Relaxed structures from a DFT study of the fcc Cu(111) / Mo-terminated A15 Mo3Si(001) junction

They can include metastable forms and reference structures, such as a clean host or a free molecule. Learned potentials proposed many of the starting structures, and made any amorphous part.

The stack (Cu79Mo52Si16), relaxed in r2SCAN under constraints:
147
Lattice="6.7982 0 0 -0.2389 13.9415 0 0 0 33" pbc="T T F"
Cu 2.737 0.561 6.5
Cu 0.324 1.381 6.5
Cu 4.708 2.202 6.5
Cu 2.295 3.022 6.5
Cu 6.68 3.842 6.5
Cu 4.266 4.662 6.5
Cu 1.853 5.482 6.5
Cu 6.238 6.302 6.5
Cu 3.824 7.122 6.5
Cu 1.411 7.942 6.5
Cu 5.796 8.762 6.5
Cu 3.382 9.582 6.5
Cu 0.969 10.402 6.5
Cu 5.354 11.223 6.5
Cu 2.94 12.043 6.5
Cu 0.527 12.863 6.5
Cu 4.912 13.683 6.5
Cu 1.313 0.285 8.559
Cu 5.697 1.105 8.559
Cu 3.284 1.925 8.559
Cu 0.871 2.745 8.559
Cu 5.255 3.565 8.559
Cu 2.842 4.386 8.559
Cu 0.429 5.206 8.559
Cu 4.813 6.026 8.559
Cu 2.4 6.846 8.559
Cu -0.013 7.666 8.559
Cu 4.371 8.486 8.559
Cu 1.958 9.306 8.559
Cu 6.343 10.126 8.559
Cu 3.929 10.946 8.559
Cu 1.516 11.766 8.559
Cu 5.901 12.586 8.559
Cu 3.487 13.407 8.559
Cu 6.66 0.029 10.63
Cu 1.833 1.642 10.626
Cu 6.193 2.465 10.647
Cu 3.808 3.267 10.612
Cu 1.372 4.113 10.599
Cu 5.795 4.927 10.565
Cu 3.39 5.746 10.555
Cu 0.995 6.58 10.558
Cu 5.378 7.405 10.59
Cu 2.978 8.213 10.578
Cu 0.563 9.035 10.58
Cu 4.961 9.857 10.606
Cu 2.544 10.686 10.623
Cu 0.105 11.487 10.608
Cu 2.077 13.135 10.634
Cu 4.24 0.834 10.702
Cu 4.497 12.323 10.652
Cu 2.334 3.094 12.614
Cu 4.367 4.666 12.577
Cu 2.014 5.534 12.606
Cu 6.408 6.278 12.553
Cu 3.974 7.036 12.617
Cu 1.61 7.902 12.607
Cu 3.575 9.509 12.619
Cu 1.135 10.331 12.636
Cu 0.565 12.859 12.609
Cu 0.363 1.466 12.727
Cu 6.651 3.827 12.717
Cu 6.048 8.727 12.684
Cu 5.499 11.134 12.72
Cu 3.085 12.073 12.749
Cu 2.739 0.538 12.814
Cu 4.976 13.733 12.784
Cu 4.701 2.201 12.917
Cu 1.238 4.506 14.539
Cu 4.642 8.196 14.523
Cu 1.351 11.694 14.539
Cu 0.645 0.185 14.714
Cu 2.169 2.012 14.718
Cu 3.767 3.776 14.688
Cu 5.535 5.469 14.652
Cu 0.394 7.258 14.653
Cu 2.132 9.044 14.672
Cu 3.828 10.754 14.705
Cu 5.578 12.424 14.728
Mo 6.29 2.737 15.416
Mo 2.953 6.373 15.443
Mo 3.075 13.473 15.423
Mo 6.412 9.876 15.452
Si 4.702 4.625 16.732
Si 1.279 8.113 16.73
Mo 5.662 0.278 16.786
Si 1.396 1.137 16.77
Mo 3.939 2.004 16.778
Mo 2.177 3.731 16.842
Mo 0.446 5.499 16.814
Mo 5.532 7.228 16.81
Mo 3.82 9 16.842
Mo 2.111 10.729 16.843
Si 4.654 11.601 16.771
Mo 0.386 12.488 16.859
Mo 6.458 2.888 17.892
Mo 2.993 6.367 17.884
Mo 6.363 9.855 17.896
Mo 2.904 13.34 17.901
Mo 0.567 0.281 19.205
Si 4.8 1.143 19.195
Mo 2.234 2.003 19.202
Mo 3.899 3.762 19.191
Si 1.332 4.634 19.212
Mo 5.563 5.491 19.195
Mo 0.44 7.249 19.19
Si 4.679 8.107 19.211
Mo 2.117 8.971 19.199
Mo 3.794 10.732 19.212
Si 1.227 11.59 19.225
Mo 5.459 12.464 19.202
Mo 6.464 2.885 20.379
Mo 3.006 6.369 20.384
Mo 6.351 9.85 20.388
Mo 2.895 13.343 20.382
Mo 5.665 0.271 21.644
Si 1.399 1.141 21.644
Mo 3.932 2.012 21.644
Mo 2.206 3.756 21.644
Si 4.739 4.626 21.644
Mo 0.473 5.497 21.644
Mo 5.545 7.241 21.644
Si 1.28 8.112 21.644
Mo 3.812 8.982 21.644
Mo 2.087 10.727 21.644
Si 4.619 11.597 21.644
Mo 0.354 12.468 21.644
Mo 6.468 2.884 22.868
Mo 3.009 6.369 22.868
Mo 6.349 9.855 22.868
Mo 2.89 13.34 22.868
Mo 0.562 0.272 24.091
Si 4.798 1.141 24.091
Mo 2.236 2.01 24.091
Mo 3.902 3.757 24.091
Si 1.34 4.626 24.091
Mo 5.575 5.496 24.091
Mo 0.443 7.243 24.091
Si 4.679 8.112 24.091
Mo 2.117 8.981 24.091
Mo 3.782 10.728 24.091
Si 1.22 11.597 24.091
Mo 5.456 12.467 24.091
Mo 6.468 2.884 25.314
Mo 3.009 6.369 25.314
Mo 6.349 9.855 25.314
Mo 2.89 13.34 25.314

The stack (Cu78Mo52Si16), relaxed in r2SCAN under constraints:
146
Lattice="6.7982 0 0 -0.2389 13.9415 0 0 0 33" pbc="T T F"
Cu 2.737 0.561 6.5
Cu 0.324 1.381 6.5
Cu 4.708 2.202 6.5
Cu 2.295 3.022 6.5
Cu 6.68 3.842 6.5
Cu 4.266 4.662 6.5
Cu 1.853 5.482 6.5
Cu 6.238 6.302 6.5
Cu 3.824 7.122 6.5
Cu 1.411 7.942 6.5
Cu 5.796 8.762 6.5
Cu 3.382 9.582 6.5
Cu 0.969 10.402 6.5
Cu 5.354 11.223 6.5
Cu 2.94 12.043 6.5
Cu 0.527 12.863 6.5
Cu 4.912 13.683 6.5
Cu 1.313 0.285 8.559
Cu 5.697 1.105 8.559
Cu 3.284 1.925 8.559
Cu 0.871 2.745 8.559
Cu 5.255 3.565 8.559
Cu 2.842 4.386 8.559
Cu 0.429 5.206 8.559
Cu 4.813 6.026 8.559
Cu 2.4 6.846 8.559
Cu -0.013 7.666 8.559
Cu 4.371 8.486 8.559
Cu 1.958 9.306 8.559
Cu 6.343 10.126 8.559
Cu 3.929 10.946 8.559
Cu 1.516 11.766 8.559
Cu 5.901 12.586 8.559
Cu 3.487 13.407 8.559
Cu 6.725 0.025 10.604
Cu 4.317 0.835 10.597
Cu 1.893 1.639 10.584
Cu 6.292 2.485 10.629
Cu 3.856 3.307 10.604
Cu 1.41 4.104 10.611
Cu 3.392 5.761 10.608
Cu 0.916 6.587 10.608
Cu 2.91 8.195 10.614
Cu 0.471 9.025 10.612
Cu 4.898 9.816 10.6
Cu 2.469 10.679 10.586
Cu 0.097 11.494 10.556
Cu 4.495 12.308 10.553
Cu 2.107 13.139 10.57
Cu 5.819 4.939 10.703
Cu 5.325 7.381 10.751
Cu 5.492 11.184 12.55
Cu 2.953 0.504 12.649
Cu 4.865 2.197 12.615
Cu 2.412 2.966 12.603
Cu 1.859 5.522 12.556
Cu 3.414 9.63 12.574
Cu 3.17 12.064 12.617
Cu 0.754 12.796 12.569
Cu 5.108 13.586 12.621
Cu 0.544 1.362 12.7
Cu 4.321 4.723 12.713
Cu 1.395 7.994 12.673
Cu 0.952 10.338 12.652
Cu 3.785 7.126 12.824
Cu 0.018 3.822 12.888
Cu 6.25 6.303 12.969
Cu 5.755 8.738 12.986
Cu 5.785 0.949 14.501
Cu 2.501 4.365 14.49
Cu 2.083 11.233 14.505
Cu 1.53 0.008 14.646
Cu 4.61 10.45 14.631
Cu 6.396 12.177 14.622
Cu 3.296 1.794 14.656
Cu 5.035 3.532 14.683
Cu 1.374 6.713 14.664
Cu 2.967 8.645 14.666
Mo 0.745 2.632 15.432
Mo 4.148 6.187 15.411
Mo 0.352 9.387 15.373
Mo 3.837 13.064 15.396
Si 2.403 0.861 16.704
Si 5.799 4.381 16.686
Mo 6.52 6.942 16.741
Si 2.246 7.795 16.709
Mo 4.793 8.675 16.719
Si 5.569 11.297 16.682
Mo 4.944 1.75 16.812
Mo 3.238 3.472 16.805
Mo 1.483 5.215 16.796
Mo 3.038 10.402 16.789
Mo 1.315 12.182 16.787
Mo 6.41 13.913 16.781
Mo 0.524 9.563 17.848
Mo 3.866 13.045 17.842
Mo 0.679 2.595 17.872
Mo 4.002 6.077 17.876
Si 5.666 7.822 19.146
Mo 4.766 10.436 19.143
Si 5.787 0.842 19.175
Mo 3.228 1.712 19.161
Mo 4.907 3.473 19.164
Si 2.334 4.331 19.178
Mo 6.565 5.2 19.163
Mo 1.43 6.957 19.157
Mo 3.099 8.677 19.151
Si 2.203 11.306 19.169
Mo 6.432 12.167 19.154
Mo 1.314 13.926 19.156
Mo 4 6.08 20.346
Mo 0.532 9.56 20.335
Mo 3.875 13.044 20.342
Mo 0.662 2.588 20.35
Si 2.387 0.847 21.603
Mo 4.92 1.717 21.603
Mo 3.194 3.462 21.603
Si 5.727 4.332 21.603
Mo 1.461 5.202 21.603
Mo 6.533 6.947 21.603
Si 2.268 7.817 21.603
Mo 4.8 8.688 21.603
Mo 3.075 10.432 21.603
Si 5.607 11.303 21.603
Mo 1.342 12.173 21.603
Mo 6.414 13.918 21.603
Mo 0.658 2.589 22.827
Mo 3.997 6.075 22.827
Mo 0.538 9.56 22.827
Mo 3.878 13.046 22.827
Si 5.786 0.847 24.049
Mo 3.224 1.716 24.049
Mo 4.89 3.463 24.049
Si 2.328 4.332 24.049
Mo 6.563 5.201 24.049
Mo 1.431 6.948 24.049
Si 5.667 7.817 24.049
Mo 3.105 8.687 24.049
Mo 4.77 10.433 24.049
Si 2.208 11.303 24.049
Mo 6.444 12.172 24.049
Mo 1.312 13.919 24.049
Mo 0.658 2.589 25.272
Mo 3.997 6.075 25.272
Mo 0.538 9.56 25.272
Mo 3.878 13.046 25.272

One of the parted halves (Cu85), relaxed in r2SCAN with the first 34 atoms held:
85
Lattice="6.7982 0 0 -0.2389 13.9415 0 0 0 33" pbc="T T F"
Cu 2.737 0.561 6.5
Cu 0.324 1.381 6.5
Cu 4.708 2.202 6.5
Cu 2.295 3.022 6.5
Cu 6.68 3.842 6.5
Cu 4.266 4.662 6.5
Cu 1.853 5.482 6.5
Cu 6.238 6.302 6.5
Cu 3.824 7.122 6.5
Cu 1.411 7.942 6.5
Cu 5.796 8.762 6.5
Cu 3.382 9.582 6.5
Cu 0.969 10.402 6.5
Cu 5.354 11.223 6.5
Cu 2.94 12.043 6.5
Cu 0.527 12.863 6.5
Cu 4.912 13.683 6.5
Cu 1.313 0.285 8.559
Cu 5.697 1.105 8.559
Cu 3.284 1.925 8.559
Cu 0.871 2.745 8.559
Cu 5.255 3.565 8.559
Cu 2.842 4.386 8.559
Cu 0.429 5.206 8.559
Cu 4.813 6.026 8.559
Cu 2.4 6.846 8.559
Cu -0.013 7.666 8.559
Cu 4.371 8.486 8.559
Cu 1.958 9.306 8.559
Cu 6.343 10.126 8.559
Cu 3.929 10.946 8.559
Cu 1.516 11.766 8.559
Cu 5.901 12.586 8.559
Cu 3.487 13.407 8.559
Cu 6.685 0.013 10.61
Cu 4.272 0.833 10.61
Cu 1.858 1.653 10.61
Cu 6.243 2.474 10.611
Cu 3.83 3.293 10.611
Cu 1.416 4.114 10.611
Cu 5.8 4.933 10.611
Cu 3.386 5.754 10.61
Cu 0.973 6.573 10.61
Cu 5.358 7.394 10.611
Cu 2.944 8.214 10.61
Cu 0.531 9.034 10.611
Cu 4.916 9.854 10.61
Cu 2.502 10.674 10.61
Cu 0.089 11.494 10.61
Cu 4.474 12.314 10.61
Cu 2.061 13.135 10.61
Cu 2.846 0.562 12.662
Cu 0.431 1.381 12.662
Cu 4.816 2.202 12.663
Cu 2.402 3.022 12.663
Cu -0.01 3.842 12.664
Cu 4.375 4.662 12.663
Cu 1.961 5.482 12.663
Cu 6.346 6.302 12.663
Cu 3.932 7.122 12.662
Cu 1.518 7.942 12.662
Cu 5.903 8.763 12.663
Cu 3.489 9.582 12.662
Cu 1.076 10.403 12.662
Cu 5.461 11.222 12.662
Cu 3.048 12.043 12.662
Cu 0.634 12.863 12.661
Cu 5.02 13.683 12.662
Cu 1.419 0.283 14.698
Cu 5.804 1.103 14.698
Cu 3.391 1.923 14.699
Cu 0.977 2.743 14.699
Cu 5.362 3.564 14.699
Cu 2.949 4.383 14.698
Cu 0.535 5.203 14.7
Cu 4.92 6.024 14.697
Cu 2.506 6.844 14.698
Cu 0.093 7.664 14.698
Cu 4.476 8.484 14.697
Cu 2.063 9.304 14.698
Cu 6.448 10.124 14.699
Cu 4.034 10.944 14.696
Cu 1.621 11.764 14.698
Cu 6.007 12.585 14.698
Cu 3.593 13.404 14.697

One of the parted halves (Mo52Si16), relaxed in r2SCAN with the first 32 atoms held:
68
Lattice="6.7982 0 0 -0.2389 13.9415 0 0 0 33" pbc="T T F"
Si 2.556 0.673 21.726
Mo 5.089 1.544 21.726
Mo 3.363 3.288 21.726
Si 5.895 4.159 21.726
Mo 1.63 5.029 21.726
Mo -0.096 6.774 21.726
Si 2.437 7.644 21.726
Mo 4.969 8.514 21.726
Mo 3.243 10.259 21.726
Si 5.776 11.129 21.726
Mo 1.51 12 21.726
Mo -0.215 13.744 21.726
Mo 0.827 2.416 22.95
Mo 4.166 5.901 22.95
Mo 0.707 9.387 22.95
Mo 4.047 12.872 22.95
Si 5.955 0.673 24.173
Mo 3.393 1.543 24.173
Mo 5.059 3.289 24.173
Si 2.496 4.159 24.173
Mo -0.066 5.028 24.173
Mo 1.6 6.775 24.173
Si 5.836 7.644 24.173
Mo 3.273 8.513 24.173
Mo 4.939 10.26 24.173
Si 2.377 11.129 24.173
Mo -0.185 11.999 24.173
Mo 1.48 13.745 24.173
Mo 0.827 2.416 25.395
Mo 4.166 5.901 25.395
Mo 0.707 9.387 25.395
Mo 4.047 12.872 25.395
Mo 0.833 2.422 15.734
Mo 4.164 5.898 15.735
Mo 0.713 9.393 15.735
Mo 4.042 12.867 15.734
Si 2.556 0.675 16.677
Si 5.896 4.159 16.679
Si 2.437 7.645 16.678
Si 5.777 11.131 16.678
Mo 5.095 1.554 16.872
Mo 3.357 3.28 16.87
Mo 1.637 5.039 16.872
Mo -0.1 6.765 16.871
Mo 4.976 8.524 16.871
Mo 3.239 10.251 16.871
Mo 1.518 12.009 16.871
Mo -0.22 13.735 16.871
Mo 0.826 2.417 18.044
Mo 4.167 5.903 18.045
Mo 0.707 9.388 18.045
Mo 4.048 12.873 18.044
Mo 3.389 1.538 19.249
Mo 5.063 3.296 19.249
Mo -0.07 5.024 19.249
Mo 1.605 6.781 19.249
Mo 3.269 8.509 19.249
Mo 4.944 10.267 19.249
Mo -0.189 11.994 19.249
Mo 1.485 13.752 19.249
Si 5.956 0.674 19.268
Si 2.496 4.159 19.27
Si 5.836 7.645 19.269
Si 2.377 11.131 19.27
Mo 0.826 2.416 20.504
Mo 4.167 5.902 20.505
Mo 0.707 9.387 20.505
Mo 4.047 12.873 20.504
